Relaxed structures: AgMnO2

One point defect at a time was put into AgMnO2: O vacancy; Mn vacancy. The perfect cell has 36 atoms. Its lattice was held, and the atoms relaxed.

AgMnO2 (C2/m), spin-polarized, not the ground state, relaxed in r2SCAN:
{"group": "C2/m", "cell": {"a": 5.573, "b": 2.896, "c": 6.344, "beta": 101.68}, "sites": [["Ag", "2a", 0, 0, 0], ["Mn", "2d", 0, 0.5, 0.5], ["O", "4i", 0.1001, 0, 0.3358]]}

AgMnO2 (C2/m), spin-polarized, not the ground state, relaxed in r2SCAN+rVV10:
{"group": "C2/m", "cell": {"a": 5.516, "b": 2.888, "c": 6.313, "beta": 100.91}, "sites": [["Ag", "2a", 0, 0, 0], ["Mn", "2d", 0, 0.5, 0.5], ["O", "4i", 0.1036, 0, 0.3351]]}

A neutral O vacancy in AgMnO2 (C2/m), 36-atom cell, spin-polarized, not the ground state, relaxed in r2SCAN:
35
Lattice="-1.453 4.3445 -6.2243 -1.453 -4.3445 -6.2243 -6.9065 0 6.1582" pbc="T T T"
Ag -2.864 0 -12.013
Mn -6.329 0 -9.361
O -4.22 0 -8.439
Ag -1.522 -1.47 -6.291
Ag -4.222 0 -6.301
Ag -1.522 1.47 -6.291
Ag -4.197 -2.917 -6.222
Ag -4.197 2.917 -6.222
O -6.887 -1.466 -4.172
O -1.355 -1.408 -4.169
O -4.172 0 -4.18
O -1.355 1.408 -4.169
O -6.887 1.466 -4.172
O -4.031 -2.885 -4.117
O -4.031 2.885 -4.117
Mn -2.108 -2.87 -3.204
Mn -7.669 0 -3.205
Mn -2.108 2.87 -3.204
Mn -4.883 -1.441 -3.119
Mn -2.121 0 -3.076
Mn -4.883 1.441 -3.119
O -8.6 -1.416 -2.279
O -8.6 1.416 -2.279
O -5.666 -2.902 -2.131
O -2.956 -1.397 -2.07
O -5.745 0 -2.129
O -2.956 1.397 -2.07
O -5.666 2.902 -2.131
Ag -5.613 -2.903 -0.037
Ag -5.601 0 -0.04
Ag -5.613 2.903 -0.037
O -5.422 0 2.046
Mn -6.251 -1.426 3.055
Mn -6.251 1.426 3.055
O -6.98 0 4.102

A neutral O vacancy in AgMnO2 (C2/m), 36-atom cell, spin-polarized, not the ground state, relaxed in PBEsol:
35
Lattice="-1.3926 4.3195 -6.1882 -1.3926 -4.3195 -6.1882 -6.8224 0 6.17" pbc="T T T"
Mn -6.146 0 -9.203
O -4.096 0 -8.399
Ag -4.095 -2.894 -6.165
Ag -4.021 0 -6.231
Ag -4.095 2.894 -6.165
Ag -6.891 -1.423 -6.082
Ag -6.891 1.423 -6.082
Ag -9.442 0 -5.638
O -1.461 -1.381 -4.217
O -1.461 1.381 -4.217
O -3.932 0 -4.056
O -3.918 -2.867 -4.035
O -6.474 -1.482 -3.959
O -6.474 1.482 -3.959
O -3.918 2.867 -4.035
Mn -2.094 -2.864 -3.247
Mn -7.482 0 -3.219
Mn -2.163 0 -3.153
Mn -2.094 2.864 -3.247
Mn -4.735 -1.433 -2.986
Mn -4.735 1.433 -2.986
O -8.542 -1.391 -2.422
O -8.542 1.391 -2.422
O -3.025 -1.362 -2.062
O -3.025 1.362 -2.062
O -5.482 -2.87 -2.007
O -5.533 0 -2.024
O -5.482 2.87 -2.007
Ag -8.255 -1.501 -0.204
Ag -8.255 1.501 -0.204
Ag -5.585 0 0.066
O -5.287 0 2.16
Mn -6.209 -1.416 3.028
Mn -6.209 1.416 3.028
O -7.234 0 3.876

A neutral O vacancy in AgMnO2 (C2/m), 36-atom cell, spin-polarized, not the ground state, relaxed in r2SCAN+rVV10:
35
Lattice="-1.4756 4.3314 -6.22 -1.4756 -4.3314 -6.22 -6.7971 0 6.1034" pbc="T T T"
Ag -2.905 0 -12.012
Mn -6.32 0 -9.379
O -4.249 0 -8.446
Ag -1.536 -1.464 -6.287
Ag -4.219 0 -6.312
Ag -1.536 1.464 -6.287
Ag -4.195 -2.907 -6.235
Ag -4.195 2.907 -6.235
O -6.82 -1.462 -4.208
O -1.345 -1.404 -4.172
O -4.127 0 -4.196
O -1.345 1.404 -4.172
O -6.82 1.462 -4.208
O -3.999 -2.876 -4.139
O -3.999 2.876 -4.139
Mn -7.613 0 -3.25
Mn -2.104 -2.866 -3.217
Mn -2.104 2.866 -3.217
Mn -4.853 -1.436 -3.142
Mn -2.114 0 -3.081
Mn -4.853 1.436 -3.142
O -8.539 -1.41 -2.321
O -8.539 1.41 -2.321
O -5.64 -2.893 -2.158
O -5.719 0 -2.155
O -5.64 2.893 -2.158
O -2.952 -1.395 -2.079
O -2.952 1.395 -2.079
Ag -5.553 -2.893 -0.07
Ag -5.546 0 -0.071
Ag -5.553 2.893 -0.07
O -5.334 0 2.009
Mn -6.166 -1.422 3.015
Mn -6.166 1.422 3.015
O -6.905 0 4.06

A neutral Mn vacancy in AgMnO2 (C2/m), 36-atom cell, spin-polarized, not the ground state, relaxed in r2SCAN:
{"group": "C2/m", "cell": {"a": 12.783, "b": 8.689, "c": 9.253, "beta": 118.58}, "sites": [["Ag", "2c", 0, 0, 0.5], ["Ag", "4h", 0, 0.3358, 0.5], ["Ag", "4i", 0.157, 0.5, 0.8289], ["Ag", "8j", 0.1463, 0.1671, 0.8182], ["Mn", "4g", 0, 0.3285, 0], ["Mn", "4i", 0.1751, 0.5, 0.3372], ["Mn", "8j", 0.1694, 0.1663, 0.3288], ["O", "4i", 0.0104, 0.5, 0.8713], ["O", "4i", 0.1405, 0, 0.4424], ["O", "4i", 0.2063, 0, 0.2299], ["O", "8j", 0.0095, 0.186, 0.162], ["O", "8j", 0.1592, 0.3339, 0.4687], ["O", "8j", 0.2031, 0.3328, 0.2213]]}

A neutral Mn vacancy in AgMnO2 (C2/m), 36-atom cell, spin-polarized, not the ground state, relaxed in PBEsol:
{"group": "C2/m", "cell": {"a": 12.686, "b": 8.639, "c": 9.199, "beta": 119.44}, "sites": [["Ag", "2c", 0, 0, 0.5], ["Ag", "4h", 0, 0.3359, 0.5], ["Ag", "4i", 0.1544, 0.5, 0.8259], ["Ag", "8j", 0.1441, 0.1675, 0.8161], ["Mn", "4g", 0, 0.328, 0], ["Mn", "4i", 0.1775, 0.5, 0.3367], ["Mn", "8j", 0.1716, 0.166, 0.3307], ["O", "4i", 0.0072, 0.5, 0.8687], ["O", "4i", 0.1419, 0, 0.4449], ["O", "4i", 0.209, 0, 0.2334], ["O", "8j", 0.0109, 0.1844, 0.1614], ["O", "8j", 0.1595, 0.3344, 0.4671], ["O", "8j", 0.2051, 0.333, 0.2215]]}

A neutral Mn vacancy in AgMnO2 (C2/m), 36-atom cell, spin-polarized, not the ground state, relaxed in r2SCAN+rVV10:
{"group": "C2/m", "cell": {"a": 12.785, "b": 8.663, "c": 9.135, "beta": 118.58}, "sites": [["Ag", "2c", 0, 0, 0.5], ["Ag", "4h", 0, 0.3357, 0.5], ["Ag", "4i", 0.1585, 0.5, 0.8309], ["Ag", "8j", 0.1485, 0.1667, 0.8214], ["Mn", "4g", 0, 0.3282, 0], ["Mn", "4i", 0.1743, 0.5, 0.3365], ["Mn", "8j", 0.1689, 0.1661, 0.3282], ["O", "4i", 0.0104, 0.5, 0.8694], ["O", "4i", 0.1417, 0, 0.4452], ["O", "4i", 0.2036, 0, 0.2253], ["O", "8j", 0.0086, 0.1848, 0.1625], ["O", "8j", 0.1597, 0.3337, 0.4708], ["O", "8j", 0.2007, 0.3327, 0.2173]]}
